Relaxed crystal structures

CsBiGe2O6 (Pm), relaxed in r2SCAN:
{"group": "Pm", "cell": {"a": 5.852, "b": 5.678, "c": 5.362, "beta": 97.7}, "sites": [["Cs", "1b", 0.139, 0.5, 0.624], ["Bi", "1b", 0.5612, 0.5, 0.2072], ["Ge", "1a", 0.1215, 0, 0.0705], ["Ge", "1a", 0.7665, 0, 0.5168], ["O", "1a", 0.0188, 0, 0.7417], ["O", "1a", 0.8654, 0, 0.2149], ["O", "2c", 0.2648, 0.2641, 0.1294], ["O", "2c", 0.6267, 0.267, 0.5371]]}

Cs2BiReO6 (Cm), relaxed in r2SCAN:
{"group": "Cm", "cell": {"a": 7.193, "b": 7.492, "c": 8.753, "beta": 92.9}, "sites": [["Bi", "2a", 0.047, 0, 0.015], ["Cs", "2a", 0.5523, 0, 0.2296], ["Cs", "2a", 0.5243, 0, 0.809], ["Re", "2a", 0.0224, 0, 0.5251], ["O", "4b", 0.2295, 0.2012, 0.0046], ["O", "4b", -0.0621, 0.1854, 0.4278], ["O", "2a", 0.2614, 0, 0.5284], ["O", "2a", 0.9492, 0, 0.7127]]}

CsBiO2 (P4mm), relaxed in r2SCAN:
{"group": "P4mm", "cell": {"a": 4.071, "c": 5.679}, "sites": [["Cs", "1a", 0, 0, 0], ["Bi", "1b", 0.5, 0.5, 0.4907], ["O", "2c", 0.5, 0, 0.3492]]}

Cs2BiReO6 (P3m1), relaxed in r2SCAN:
{"group": "P3m1", "cell": {"a": 6.647, "c": 6.662}, "sites": [["Re", "1a", 0, 0, 0], ["Bi", "1a", 0, 0, 0.4374], ["Cs", "1b", "1/3", "2/3", 0.1917], ["Cs", "1c", "2/3", "1/3", 0.942], ["O", "3d", 0.1359, -0.1359, 0.8831], ["O", "3d", -0.1303, 0.1303, 0.2223]]}

Cs2BiReO6 (R3m), relaxed in r2SCAN:
{"group": "R3m", "cell": {"a": 6.623, "c": 17.432}, "sites": [["Re", "3a", 0, 0, 0], ["Bi", "3a", 0, 0, 0.1687], ["Cs", "3a", 0, 0, 0.4101], ["Cs", "3a", 0, 0, 0.6536], ["O", "9b", 0.1377, -0.1377, 0.9564], ["O", "9b", -0.1297, 0.1297, 0.0847]]}

Rb2BiReO6 (R3m), relaxed in r2SCAN:
{"group": "R3m", "cell": {"a": 6.368, "c": 17.611}, "sites": [["Re", "3a", 0, 0, 0], ["Bi", "3a", 0, 0, 0.167], ["Rb", "3a", 0, 0, 0.4032], ["Rb", "3a", 0, 0, 0.658], ["O", "9b", 0.1433, -0.1433, 0.9567], ["O", "9b", -0.1347, 0.1347, 0.0833]]}

Cs2BiReO6 (R3), relaxed in r2SCAN:
{"group": "R3", "cell": {"a": 6.989, "c": 14.63}, "sites": [["Re", "3a", 0, 0, 0], ["Bi", "3a", 0, 0, 0.2011], ["Cs", "3a", 0, 0, 0.4826], ["Cs", "3a", 0, 0, 0.7435], ["O", "9b", 0.2335, 0.0181, 0.9463], ["O", "9b", -0.2211, -0.0199, 0.1004]]}
